Relaxed structures from a DFT study of W on B's site in free-standing monolayer h-BN

They can include metastable forms and reference structures, such as a clean host or a free molecule. Learned potentials proposed many of the starting structures, and made any amorphous part.

A slab (B80N81W, charge +2, net moment 1 μB), relaxed in r2SCAN+rVV10:
162
Lattice="22.4948 0 0 -11.2474 19.4811 0 0 0 16" pbc="T T F"
B 10.001 0.004 7.047
B 12.494 0.004 7.037
N 9.997 1.445 7.039
N 12.498 1.445 7.03
B 11.247 2.168 7.016
N 11.247 3.609 7.002
B 10 4.332 7.012
B 12.495 4.332 7.007
N 9.998 5.772 6.993
N 12.497 5.772 6.991
B 8.751 6.494 7.013
B 11.248 6.494 6.984
B 13.744 6.494 7.007
N 8.749 7.936 7
N 11.248 7.937 6.988
N 13.746 7.936 6.998
N 16.245 7.935 7.047
B 7.501 8.656 7.022
B 9.999 8.655 7.005
B 12.496 8.655 7.005
B 14.994 8.656 7.022
N -5 10.1 7.043
N 5.001 10.1 7.038
N 7.5 10.1 7.039
N 14.995 10.1 7.044
B -3.751 10.822 7.042
B -1.25 10.823 7.035
B 1.251 10.823 7.033
B 3.751 10.822 7.035
N -3.751 12.266 7.045
N -1.25 12.265 7.003
N 1.251 12.265 6.999
N 3.751 12.265 7.033
B -2.499 12.986 7.026
B 0 12.987 6.993
B 2.5 12.986 7.015
N -2.501 14.432 7.041
N 0 14.431 6.988
N 2.502 14.432 7.027
B -1.249 15.153 7.014
B 1.249 15.153 7.006
N -1.251 16.597 7.026
N 1.251 16.597 7.017
B 0 17.319 7.014
N 0 18.762 7.018
B 8.754 2.169 7.093
B 13.741 2.169 7.076
N 8.748 3.609 7.066
N 13.747 3.609 7.052
B 7.506 4.334 7.119
B 14.989 4.334 7.102
N 7.5 5.772 7.069
N 14.996 5.772 7.057
B 6.256 6.496 7.103
B 16.24 6.496 7.092
N -3.752 7.938 7.122
N 3.753 7.938 7.126
N 6.25 7.935 7.052
B -2.503 8.662 7.116
B 0 8.663 7.141
B 2.504 8.662 7.117
B 5.004 8.659 7.067
B 17.491 8.66 7.065
N -2.5 10.1 7.053
N 0 10.099 7.06
N 2.501 10.1 7.05
N 9.999 10.1 7.052
N 12.497 10.1 7.055
B 6.25 10.818 7.052
B 8.75 10.815 7.081
B 11.248 10.814 7.101
B 13.746 10.815 7.087
B 16.245 10.818 7.06
N -6.249 12.263 7.112
N 6.25 12.263 7.097
B -4.997 12.982 7.104
B 4.998 12.982 7.086
N 5 14.43 7.141
B -3.745 15.15 7.12
B 3.745 15.15 7.099
N 3.749 16.596 7.136
B -2.494 17.318 7.092
B 2.494 17.318 7.074
N -2.497 18.762 7.103
N 2.498 18.762 7.084
B 7.515 0.005 7.198
B 14.981 0.005 7.173
N 7.5 1.446 7.191
N 14.995 1.446 7.167
N 6.253 3.61 7.239
N 16.242 3.61 7.217
N 5.003 5.773 7.204
N 17.493 5.772 7.19
B 3.762 6.506 7.217
B 18.733 6.506 7.207
N -1.251 7.937 7.182
N 1.251 7.937 7.184
N 8.75 12.263 7.173
N 11.248 12.261 7.215
N 13.745 12.263 7.183
B 7.495 12.971 7.181
B 15.001 12.97 7.197
N -4.999 14.429 7.164
N -3.749 16.596 7.159
B 6.266 2.174 7.293
B 16.23 2.174 7.267
B 5.016 4.339 7.299
B 17.479 4.339 7.279
N -2.507 5.783 7.322
N 2.508 5.783 7.331
B -1.257 6.51 7.3
B 1.257 6.51 7.304
B 9.998 12.968 7.269
B 12.498 12.968 7.275
N -7.493 14.418 7.311
N 7.494 14.418 7.289
B -6.238 15.138 7.285
B 6.239 15.138 7.26
B -4.981 17.315 7.285
B 4.982 17.315 7.257
N -4.985 18.761 7.314
N 4.986 18.761 7.284
B 17.449 0.008 7.439
N 17.487 1.448 7.433
N 18.736 3.613 7.447
N 0 5.781 7.395
N 9.998 14.42 7.434
N 12.498 14.419 7.443
B 8.732 15.107 7.442
N -6.241 16.59 7.381
N 6.242 16.591 7.352
B 5.046 0.008 7.468
N 5.009 1.448 7.461
N 3.759 3.614 7.467
B 2.531 4.366 7.478
B 19.965 4.366 7.466
B 13.764 15.107 7.459
B 7.461 17.294 7.542
B 3.785 2.184 7.585
B 18.711 2.184 7.562
N -1.269 3.647 7.649
B 0 4.373 7.577
B 11.247 15.111 7.561
N -8.722 16.558 7.643
N 8.722 16.559 7.623
B -7.46 17.294 7.568
N -7.454 18.755 7.649
N 7.454 18.755 7.623
N 1.268 3.648 7.656
N 19.978 1.452 7.838
N 11.247 16.575 7.837
B 2.626 0.009 7.914
B 19.868 0.009 7.894
N 2.516 1.452 7.856
B 1.322 2.268 7.916
B 21.172 2.268 7.907
B 9.942 17.201 7.893
B 12.551 17.2 7.905
N -0.002 1.659 8.29
N -9.81 18.649 8.289
N 9.806 18.648 8.276
W 11.242 19.476 9.016

A slab (B80N81W, net moment 3 μB), relaxed in r2SCAN+rVV10:
162
Lattice="22.4948 0 0 -11.2474 19.4811 0 0 0 16" pbc="T T F"
N -2.5 10.1 6.936
N 0 10.1 6.928
N 2.5 10.1 6.941
B -3.75 10.822 6.945
B -1.25 10.822 6.919
B 1.25 10.822 6.921
N -3.75 12.266 6.936
N -1.25 12.266 6.901
N 1.25 12.266 6.902
N 3.75 12.266 6.941
B -2.5 12.987 6.915
B 0 12.987 6.895
B 2.5 12.987 6.918
N -2.5 14.431 6.918
N 0 14.431 6.892
N 2.501 14.431 6.919
B -1.25 15.153 6.905
B 1.25 15.152 6.905
N -1.25 16.596 6.916
N 1.25 16.596 6.916
B 0 17.318 6.921
N 0 18.761 6.943
B 9.998 0.001 6.973
B 12.497 0.001 6.971
N 9.997 1.444 6.999
N 12.498 1.444 6.998
B 8.746 2.165 7.044
B 11.248 2.165 7.003
B 13.749 2.165 7.042
N 11.248 3.608 7.021
B 9.997 4.329 7.035
B 12.498 4.329 7.034
N 9.998 5.772 7.038
N 12.497 5.772 7.037
B 8.748 6.493 7.045
B 11.248 6.493 7.038
B 13.747 6.493 7.042
N -3.75 7.937 7.003
N -1.25 7.936 6.998
N 1.25 7.936 7
N 3.75 7.937 7.009
N 6.249 7.935 7.025
N 8.748 7.936 7.04
N 11.248 7.937 7.046
N 13.747 7.936 7.037
N 16.246 7.935 7.019
B -5 8.658 6.995
B -2.5 8.658 6.976
B 0 8.657 6.972
B 2.5 8.658 6.98
B 5 8.658 7.002
B 7.499 8.658 7.03
B 14.996 8.658 7.025
N -5 10.101 6.971
N 5 10.101 6.978
N 7.5 10.101 7.032
N 14.996 10.102 7.026
B -6.249 10.822 7
B 3.75 10.822 6.95
B 6.249 10.822 7.006
N -6.249 12.265 7.011
N 6.249 12.265 7.016
B -5 12.987 6.979
B 5 12.987 6.982
N -5 14.43 6.998
N 5 14.43 7
B -3.75 15.152 6.964
B 3.75 15.152 6.965
N -3.75 16.596 6.987
N 3.75 16.596 6.985
B -2.5 17.317 6.959
B 2.5 17.317 6.957
N -2.499 18.761 6.985
N 2.499 18.761 6.983
B 7.5 0.001 7.059
B 14.995 0.001 7.055
N 7.496 1.444 7.087
N 14.999 1.444 7.083
N 8.747 3.607 7.055
N 13.748 3.607 7.053
N 16.247 3.607 7.148
B 7.498 4.328 7.088
B 14.998 4.328 7.084
N -2.502 5.776 7.12
N 0 5.776 7.144
N 2.503 5.776 7.124
N 4.998 5.77 7.1
N 7.498 5.771 7.064
N 14.997 5.771 7.06
N 17.497 5.769 7.095
B -3.751 6.495 7.069
B -1.25 6.495 7.084
B 1.251 6.495 7.086
B 3.751 6.495 7.075
B 6.248 6.492 7.061
B 16.247 6.492 7.055
B 9.998 8.658 7.053
B 12.497 8.658 7.051
N 9.998 10.102 7.079
N 12.497 10.102 7.077
B 8.749 10.824 7.074
B 11.248 10.823 7.108
B 13.746 10.824 7.07
N 8.75 12.267 7.116
N 13.745 12.267 7.112
B -7.498 12.985 7.082
B 7.498 12.984 7.086
N -7.496 14.425 7.131
N 7.496 14.425 7.133
B -6.247 15.15 7.088
B 6.248 15.15 7.089
N -6.245 16.593 7.145
N 6.245 16.593 7.143
B -4.997 17.316 7.079
B 4.997 17.316 7.076
N -4.994 18.76 7.115
N 4.994 18.76 7.111
B 6.246 2.164 7.174
B 16.249 2.164 7.169
N 6.248 3.607 7.152
B 4.998 4.326 7.179
B 17.497 4.326 7.174
N 11.248 12.266 7.174
B 9.999 12.989 7.197
B 12.496 12.989 7.196
B 5.013 0 7.26
B 17.482 0 7.256
N 4.998 1.444 7.291
N 17.497 1.444 7.286
N 3.75 3.606 7.294
N 18.745 3.606 7.289
B -2.506 4.341 7.26
B 0 4.343 7.319
B 2.506 4.341 7.264
N 9.999 14.43 7.309
N 12.496 14.43 7.308
B -8.741 15.14 7.274
B 8.741 15.14 7.275
B -7.485 17.309 7.323
B 7.486 17.309 7.32
B 3.747 2.163 7.42
B 18.748 2.163 7.415
N -1.26 3.634 7.397
N 1.261 3.634 7.399
B 11.248 15.155 7.434
N -8.73 16.572 7.406
N 8.73 16.572 7.405
N -7.469 18.755 7.4
N 7.47 18.755 7.396
N 2.506 1.447 7.687
N 19.989 1.447 7.683
B -1.266 2.23 7.734
B 1.266 2.23 7.736
N 11.248 16.588 7.695
B -9.948 17.27 7.743
B 9.948 17.27 7.741
B -8.682 19.462 7.738
B 8.682 19.462 7.734
N 0 1.659 8.115
N -9.809 18.652 8.122
N 9.809 18.653 8.118
W -0.002 0.001 9.108

A slab (B80N81W, charge +1, net moment 2 μB), relaxed in r2SCAN+rVV10:
162
Lattice="22.4948 0 0 -11.2474 19.4811 0 0 0 16" pbc="T T F"
B 5.002 8.66 7.045
B 7.5 8.655 7.047
B 14.995 8.655 7.046
B 17.493 8.66 7.044
N -5 10.101 7.024
N -2.5 10.104 7.017
N 0 10.104 7.019
N 2.501 10.104 7.018
N 5 10.101 7.026
N 7.499 10.098 7.046
N 14.996 10.098 7.045
B -3.75 10.824 7.018
B -1.25 10.827 7.011
B 1.251 10.827 7.012
B 3.751 10.824 7.019
B 6.249 10.818 7.041
B 16.246 10.818 7.039
N -3.75 12.267 7.022
N -1.25 12.269 7.007
N 1.25 12.269 7.007
N 3.75 12.267 7.023
B -2.5 12.989 7.02
B 0 12.99 7.011
B 2.5 12.989 7.021
N -2.501 14.433 7.04
N 0 14.434 7.025
N 2.501 14.433 7.041
B -1.25 15.154 7.041
B 1.25 15.154 7.042
B 9.999 0.002 7.105
B 12.497 0.002 7.106
N 9.996 1.444 7.111
N 12.499 1.444 7.112
B 8.748 2.166 7.134
B 11.248 2.165 7.104
B 13.747 2.166 7.135
N 8.747 3.607 7.12
N 11.248 3.607 7.094
N 13.749 3.607 7.12
B 7.5 4.33 7.137
B 9.998 4.328 7.093
B 12.497 4.328 7.093
B 14.995 4.33 7.137
N 4.999 5.771 7.146
N 7.498 5.77 7.098
N 9.998 5.769 7.073
N 12.498 5.769 7.073
N 14.997 5.77 7.098
N 17.496 5.771 7.145
B -3.756 6.503 7.131
B 3.757 6.503 7.132
B 6.252 6.494 7.095
B 8.749 6.491 7.071
B 11.248 6.49 7.063
B 13.746 6.491 7.071
B 16.244 6.493 7.095
N -3.751 7.94 7.065
N -1.251 7.942 7.083
N 1.251 7.942 7.084
N 3.751 7.94 7.066
N 6.249 7.935 7.055
N 8.748 7.933 7.052
N 11.248 7.933 7.053
N 13.747 7.933 7.052
N 16.246 7.934 7.054
B -2.502 8.664 7.051
B 0 8.665 7.059
B 2.502 8.664 7.052
B 9.998 8.652 7.054
B 12.497 8.652 7.054
N 9.998 10.096 7.069
N 12.497 10.096 7.069
B 8.749 10.815 7.074
B 11.248 10.813 7.095
B 13.746 10.815 7.073
N -6.248 12.262 7.06
N 6.249 12.262 7.061
N 8.749 12.26 7.121
N 13.746 12.26 7.12
B -4.999 12.985 7.054
B 4.999 12.985 7.056
B 7.496 12.974 7.118
B 14.999 12.974 7.116
N -5 14.43 7.091
N 5 14.43 7.093
B -3.748 15.152 7.08
B 3.749 15.152 7.081
N -3.751 16.597 7.115
N -1.251 16.598 7.064
N 1.251 16.598 7.065
N 3.752 16.597 7.116
B -2.498 17.319 7.098
B 0 17.319 7.071
B 2.499 17.319 7.099
N -2.501 18.762 7.12
N 0 18.762 7.09
N 2.501 18.762 7.121
B 7.502 0.003 7.173
B 14.993 0.003 7.174
N 7.494 1.445 7.18
N 15.002 1.445 7.181
B 6.25 2.169 7.243
B 16.246 2.169 7.243
N 6.247 3.608 7.205
N 16.248 3.608 7.205
B 5.004 4.333 7.229
B 17.491 4.333 7.229
N -2.504 5.784 7.2
N 2.504 5.785 7.2
B -1.254 6.509 7.175
B 1.254 6.509 7.175
N 11.248 12.258 7.161
B 9.998 12.972 7.195
B 12.497 12.972 7.195
N -7.495 14.418 7.184
N 7.495 14.418 7.185
B -6.245 15.144 7.169
B 6.245 15.144 7.171
N -6.248 16.593 7.24
N 6.248 16.592 7.242
B -4.994 17.316 7.191
B 4.994 17.316 7.193
N -4.998 18.762 7.227
N 4.999 18.761 7.228
B 5.016 0.004 7.345
B 17.479 0.004 7.346
B -2.516 4.36 7.343
B 2.517 4.36 7.344
N 0 5.787 7.25
N 9.998 14.418 7.322
N 12.497 14.418 7.322
B 8.737 15.118 7.316
B 13.758 15.118 7.315
N 4.992 1.446 7.357
N 17.503 1.446 7.357
N 3.749 3.612 7.354
N 18.746 3.612 7.354
B 0 4.371 7.437
B 11.248 15.12 7.442
B -7.483 17.301 7.395
B 7.483 17.301 7.397
B 3.755 2.176 7.47
B 18.74 2.175 7.47
N -1.263 3.654 7.514
N 1.263 3.654 7.514
N -8.728 16.558 7.465
N 8.728 16.557 7.466
N -7.482 18.757 7.468
N 7.483 18.757 7.47
N 2.493 1.455 7.723
N 20.002 1.455 7.724
N 11.247 16.567 7.709
B -8.684 19.479 7.729
B 8.685 19.479 7.73
B -1.289 2.269 7.827
B 1.289 2.269 7.827
B 9.95 17.223 7.753
B 12.545 17.223 7.752
N -9.848 18.645 8.067
N 9.848 18.645 8.069
N 0 1.703 8.263
W 11.248 19.468 8.993

A slab (B80N81W, charge +1), relaxed in r2SCAN+rVV10:
162
Lattice="22.4948 0 0 -11.2474 19.4811 0 0 0 16" pbc="T T F"
B 10.001 0.003 7.128
B 12.494 0.003 7.128
N 9.997 1.445 7.136
N 12.498 1.445 7.136
B 11.248 2.167 7.127
N 11.248 3.609 7.124
B 9.999 4.331 7.132
B 12.496 4.331 7.132
N 9.998 5.772 7.12
N 12.497 5.772 7.12
B 8.75 6.494 7.131
B 11.248 6.494 7.115
B 13.745 6.494 7.131
N 6.25 7.935 7.133
N 8.749 7.936 7.122
N 11.248 7.936 7.119
N 13.746 7.936 7.122
N 16.245 7.935 7.134
B -2.502 8.66 7.136
B 0 8.661 7.145
B 2.503 8.66 7.136
B 5.003 8.659 7.126
B 7.501 8.657 7.125
B 9.999 8.656 7.13
B 12.496 8.656 7.131
B 14.994 8.657 7.125
B 17.492 8.659 7.126
N -5 10.1 7.102
N -2.5 10.1 7.088
N 0 10.1 7.086
N 2.501 10.1 7.088
N 5.001 10.1 7.102
N 7.5 10.1 7.133
N 14.995 10.1 7.133
B -3.75 10.822 7.089
B -1.25 10.823 7.073
B 1.25 10.823 7.073
B 3.751 10.822 7.088
B 6.25 10.819 7.125
B 16.245 10.819 7.126
N -3.75 12.265 7.088
N -1.25 12.265 7.055
N 1.25 12.265 7.055
N 3.75 12.265 7.087
B -4.998 12.983 7.136
B -2.499 12.987 7.073
B 0 12.987 7.052
B 2.5 12.987 7.073
B 4.998 12.983 7.135
N -2.5 14.431 7.086
N 0 14.431 7.055
N 2.501 14.431 7.086
B -3.747 15.15 7.145
B -1.249 15.152 7.073
B 1.249 15.152 7.073
B 3.747 15.15 7.144
N -1.25 16.596 7.089
N 1.25 16.596 7.089
B -2.496 17.318 7.137
B 0 17.318 7.09
B 2.496 17.318 7.137
N 0 18.761 7.104
B 7.511 0.004 7.236
B 14.984 0.004 7.235
N 7.498 1.446 7.246
N 14.997 1.446 7.245
B 8.751 2.168 7.179
B 13.744 2.168 7.178
N 8.748 3.609 7.167
N 13.747 3.609 7.167
B 7.503 4.332 7.206
B 14.992 4.332 7.206
N 5.001 5.771 7.245
N 7.5 5.772 7.166
N 14.996 5.772 7.167
N 17.494 5.771 7.244
B 3.759 6.503 7.235
B 6.253 6.494 7.177
B 16.242 6.494 7.177
B 18.736 6.503 7.235
N -3.752 7.938 7.154
N -1.251 7.937 7.178
N 1.251 7.937 7.178
N 3.752 7.938 7.154
N 9.999 10.1 7.165
N 12.496 10.1 7.165
B 8.75 10.819 7.175
B 11.248 10.817 7.204
B 13.745 10.819 7.176
N -6.249 12.262 7.154
N 6.249 12.262 7.153
N 8.75 12.264 7.243
N 13.745 12.264 7.244
B 7.495 12.974 7.233
B 15 12.974 7.234
N -4.999 14.429 7.178
N 4.999 14.429 7.177
N -3.748 16.596 7.178
N 3.748 16.596 7.178
N -2.496 18.761 7.156
N 2.497 18.761 7.156
B 6.257 2.171 7.342
B 16.238 2.171 7.341
N 6.251 3.609 7.299
N 16.244 3.609 7.297
B 5.008 4.333 7.342
B 17.487 4.333 7.341
N -2.507 5.783 7.32
N 2.507 5.783 7.321
B -1.255 6.505 7.289
B 1.255 6.505 7.289
N 11.248 12.263 7.296
B 9.999 12.977 7.339
B 12.496 12.977 7.34
N -7.492 14.418 7.32
N 7.493 14.418 7.318
B -6.241 15.142 7.289
B 6.242 15.142 7.287
B -4.986 17.315 7.289
B 4.987 17.315 7.288
N -4.985 18.761 7.321
N 4.986 18.761 7.32
N 0 5.782 7.375
N -6.24 16.59 7.375
N 6.24 16.59 7.373
B 5.04 0.005 7.488
B 17.455 0.005 7.485
N 5.005 1.447 7.498
N 17.49 1.447 7.496
N 3.756 3.611 7.498
N 18.739 3.61 7.496
B 2.525 4.362 7.487
B 19.97 4.361 7.486
N 9.999 14.423 7.495
N 12.497 14.423 7.496
B 8.733 15.114 7.484
B 13.763 15.114 7.486
B 3.768 2.176 7.643
B 18.727 2.175 7.64
B 0 4.369 7.585
B 11.247 15.13 7.64
B -7.464 17.297 7.585
B 7.464 17.297 7.583
N -1.271 3.657 7.673
N 1.272 3.657 7.674
N -8.716 16.551 7.672
N 8.716 16.551 7.671
N -7.444 18.754 7.673
N 7.445 18.754 7.671
N 2.515 1.452 7.95
N 19.98 1.452 7.948
N 11.247 16.576 7.947
B -1.31 2.284 8.021
B 1.31 2.284 8.021
B -9.924 17.205 8.019
B 9.924 17.205 8.018
B -8.615 19.473 8.02
B 8.615 19.473 8.019
N 0 1.754 8.449
N -9.729 18.605 8.445
N 9.729 18.604 8.446
W 0 -0.001 8.948

A slab (B80N81W, charge +1, net moment 4 μB), relaxed in r2SCAN+rVV10:
162
Lattice="22.4948 0 0 -11.2474 19.4811 0 0 0 16" pbc="T T F"
N -2.5 10.101 6.946
N 0 10.101 6.936
N 2.5 10.101 6.944
B -1.25 10.823 6.928
B 1.25 10.823 6.929
N -3.75 12.266 6.939
N -1.25 12.266 6.912
N 1.25 12.266 6.914
N 3.75 12.266 6.945
B -2.5 12.988 6.921
B 0 12.988 6.909
B 2.5 12.988 6.928
N -2.5 14.431 6.922
N 0 14.431 6.908
N 2.5 14.431 6.932
B -1.25 15.153 6.917
B 1.25 15.153 6.923
N -1.25 16.596 6.929
N 1.25 16.596 6.936
B 0 17.318 6.939
B 7.5 0.001 7.041
B 9.998 0.001 6.979
B 12.497 0.001 6.988
N 9.997 1.444 7.003
N 12.498 1.444 7.012
B 8.746 2.165 7.035
B 11.248 2.165 7.012
N 8.747 3.608 7.045
N 11.248 3.608 7.027
B 9.997 4.329 7.034
B 12.498 4.329 7.041
N 7.498 5.772 7.049
N 9.998 5.772 7.037
N 12.497 5.772 7.043
B 6.248 6.492 7.044
B 8.748 6.494 7.037
B 11.247 6.494 7.039
B 13.747 6.493 7.047
N -3.75 7.937 7.01
N -1.25 7.937 7
N 1.25 7.937 6.996
N 3.75 7.937 7.001
N 6.249 7.936 7.014
N 8.748 7.937 7.032
N 11.247 7.937 7.043
N 13.747 7.937 7.039
N 16.246 7.936 7.025
B -5 8.658 7.002
B -2.5 8.658 6.982
B 0 8.658 6.975
B 2.5 8.658 6.977
B 5 8.658 6.994
B 7.499 8.658 7.019
B 9.998 8.659 7.043
B 12.497 8.659 7.045
B 14.996 8.658 7.026
N -4.999 10.101 6.976
N 5 10.101 6.974
N 7.499 10.102 7.018
N 14.996 10.102 7.02
B -6.249 10.822 6.996
B -3.75 10.823 6.951
B 3.75 10.823 6.952
B 6.249 10.823 6.997
N -6.249 12.265 6.998
N 6.249 12.265 7.005
B -4.999 12.987 6.969
B 4.999 12.987 6.979
N -4.999 14.43 6.982
N 4.999 14.43 6.997
B -3.75 15.153 6.956
B 3.75 15.153 6.972
N -3.749 16.596 6.976
N 3.749 16.596 6.995
B -2.5 17.318 6.959
B 2.5 17.318 6.973
N -2.499 18.761 6.983
N 0 18.761 6.961
N 2.499 18.761 6.999
B 14.995 0.001 7.063
N 7.496 1.444 7.066
N 14.999 1.444 7.088
B 6.245 2.165 7.143
B 13.749 2.165 7.051
N 6.248 3.607 7.123
N 13.748 3.608 7.059
N 16.247 3.607 7.146
B 4.997 4.326 7.15
B 7.497 4.329 7.069
B 14.998 4.329 7.087
N -2.502 5.777 7.116
N 0 5.777 7.132
N 2.502 5.777 7.104
N 4.998 5.77 7.078
N 14.997 5.772 7.065
N 17.497 5.77 7.095
B -3.751 6.496 7.071
B -1.251 6.496 7.079
B 1.25 6.496 7.074
B 3.751 6.496 7.057
B 16.247 6.492 7.06
N 9.998 10.102 7.059
N 12.497 10.102 7.06
B 8.749 10.825 7.052
B 11.247 10.825 7.083
B 13.746 10.825 7.052
N 8.75 12.268 7.087
N 11.247 12.267 7.138
N 13.745 12.268 7.083
B -7.498 12.985 7.056
B 7.498 12.986 7.064
N -7.496 14.426 7.097
N 7.496 14.426 7.111
B -6.248 15.151 7.059
B 6.248 15.151 7.077
N -6.245 16.593 7.112
N 6.245 16.593 7.134
B -4.997 17.317 7.054
B 4.997 17.317 7.077
N -4.994 18.76 7.086
N 4.994 18.76 7.112
B 5.011 0 7.224
B 17.483 0 7.249
B 16.25 2.165 7.167
B 2.505 4.34 7.237
B 17.498 4.326 7.17
B 9.999 12.991 7.162
B 12.495 12.991 7.158
B -8.741 15.141 7.233
B 8.741 15.141 7.245
N 4.997 1.444 7.254
N 17.498 1.444 7.279
N 3.749 3.606 7.261
N 18.746 3.606 7.28
B -2.505 4.341 7.251
B 0 4.343 7.301
N 9.999 14.432 7.272
N 12.496 14.432 7.266
B -7.486 17.31 7.283
B 7.486 17.31 7.304
B 3.745 2.162 7.385
B 18.75 2.163 7.406
N -1.26 3.634 7.382
N 1.26 3.634 7.374
B 11.248 15.157 7.395
N -8.73 16.573 7.365
N 8.73 16.573 7.38
N -7.47 18.756 7.36
N 7.47 18.756 7.383
N 2.506 1.447 7.653
N 19.99 1.447 7.67
B -1.263 2.229 7.717
B 1.265 2.229 7.709
N 11.248 16.588 7.659
B -9.948 17.272 7.705
B 9.95 17.272 7.714
B -8.684 19.461 7.701
B 8.685 19.461 7.719
N 0.002 1.659 8.094
N -9.809 18.652 8.084
N 9.812 18.651 8.095
W 0.006 -0.001 9.092

A slab (B80N81W, charge +2, net moment 1 μB), relaxed in HSE06:
162
Lattice="22.4557 0 0 -11.2278 19.4472 0 0 0 16" pbc="T T F"
N 11.228 3.602 7.035
B 9.983 4.324 7.044
B 12.473 4.324 7.039
N 9.981 5.762 7.026
N 12.475 5.762 7.022
B 8.736 6.483 7.046
B 11.228 6.482 7.016
B 13.719 6.483 7.041
N 8.734 7.922 7.038
N 11.228 7.922 7.022
N 13.722 7.922 7.036
B 9.981 8.64 7.041
B 12.474 8.64 7.04
N -1.248 12.244 7.046
N 1.248 12.244 7.042
B 0 12.965 7.038
N 0 14.406 7.036
B 9.984 0.004 7.081
B 12.471 0.004 7.074
N 9.98 1.443 7.073
N 12.475 1.443 7.066
B 8.739 2.166 7.116
B 11.228 2.165 7.052
B 13.717 2.166 7.104
N 8.734 3.603 7.091
N 13.722 3.603 7.081
B 7.494 4.326 7.136
B 14.962 4.326 7.124
N 7.487 5.762 7.094
N 14.969 5.762 7.086
B 6.245 6.485 7.122
B 16.211 6.485 7.115
N -3.746 7.924 7.138
N 3.746 7.924 7.141
N 6.24 7.922 7.082
N 16.216 7.922 7.078
B -2.499 8.647 7.132
B 2.499 8.647 7.133
B 4.995 8.645 7.093
B 7.489 8.641 7.058
B 14.967 8.641 7.057
B 17.46 8.645 7.092
N -4.992 10.083 7.075
N -2.496 10.083 7.082
N 0 10.082 7.087
N 2.496 10.082 7.08
N 4.992 10.082 7.071
N 7.487 10.082 7.073
N 9.981 10.082 7.083
N 12.475 10.082 7.084
N 14.969 10.082 7.076
B -3.744 10.803 7.074
B -1.248 10.805 7.068
B 1.248 10.805 7.066
B 3.744 10.803 7.069
B 6.239 10.798 7.083
B 8.734 10.796 7.108
B 11.228 10.794 7.124
B 13.722 10.796 7.112
B 16.217 10.798 7.089
N -6.238 12.241 7.13
N -3.744 12.244 7.077
N 3.744 12.244 7.068
N 6.238 12.241 7.12
B -4.989 12.959 7.124
B -2.495 12.964 7.063
B 2.495 12.964 7.055
B 4.989 12.959 7.112
N -2.497 14.406 7.077
N 2.497 14.406 7.066
B -3.738 15.123 7.14
B -1.247 15.126 7.056
B 1.247 15.126 7.05
B 3.738 15.123 7.125
N -1.248 16.568 7.066
N 1.248 16.568 7.059
B -2.49 17.288 7.118
B 0 17.288 7.057
B 2.49 17.288 7.105
N -2.493 18.729 7.126
N 0 18.729 7.059
N 2.493 18.729 7.112
B 7.502 0.005 7.207
B 14.954 0.005 7.189
N 7.487 1.444 7.201
N 14.969 1.443 7.184
N 6.242 3.604 7.242
N 16.214 3.604 7.226
N 4.994 5.762 7.208
N 17.462 5.762 7.198
B 3.756 6.494 7.218
B 18.7 6.494 7.211
N -1.249 7.923 7.187
N 1.249 7.923 7.188
B 0 8.648 7.152
N 8.735 12.241 7.187
N 11.228 12.24 7.225
N 13.721 12.241 7.193
B 7.482 12.948 7.194
B 14.974 12.948 7.205
N -4.991 14.404 7.175
N 4.991 14.404 7.159
N -3.742 16.567 7.173
N 3.742 16.567 7.156
B 6.255 2.17 7.291
B 16.201 2.17 7.273
B 5.007 4.332 7.295
B 17.449 4.331 7.281
N -2.503 5.772 7.313
N 2.503 5.773 7.32
B -1.255 6.498 7.294
B 1.255 6.498 7.296
B 9.98 12.945 7.274
B 12.476 12.945 7.278
N -7.48 14.393 7.306
N 7.481 14.393 7.291
B -6.228 15.111 7.284
B 6.228 15.112 7.266
B -4.973 17.285 7.284
B 4.974 17.285 7.264
N -4.977 18.729 7.31
N 4.978 18.729 7.289
B 17.419 0.008 7.436
N 5 1.445 7.449
N 17.456 1.445 7.43
N 18.704 3.606 7.439
N 0 5.77 7.383
N 9.98 14.395 7.43
N 12.475 14.394 7.436
B 8.717 15.081 7.437
B 13.739 15.08 7.449
N -6.231 16.562 7.374
N 6.231 16.562 7.353
B 5.037 0.008 7.456
N 3.752 3.607 7.453
B 2.526 4.358 7.463
B 19.93 4.358 7.454
B 7.448 17.264 7.537
B 3.778 2.181 7.57
B 18.678 2.181 7.554
N -1.267 3.641 7.635
N 1.266 3.641 7.64
B 0 4.365 7.562
B 11.228 15.084 7.553
N -8.708 16.529 7.63
N 8.707 16.53 7.616
B -7.448 17.264 7.555
N -7.441 18.723 7.634
N 7.442 18.723 7.615
N 19.943 1.45 7.827
N 2.512 1.45 7.839
N 11.227 16.545 7.825
B 2.624 0.011 7.894
B 19.831 0.01 7.881
B 1.322 2.266 7.898
B 21.132 2.266 7.892
B 9.925 17.168 7.881
B 12.529 17.168 7.888
N -0.001 1.657 8.274
N -9.795 18.617 8.269
N 9.791 18.617 8.261
W 11.224 19.444 8.984
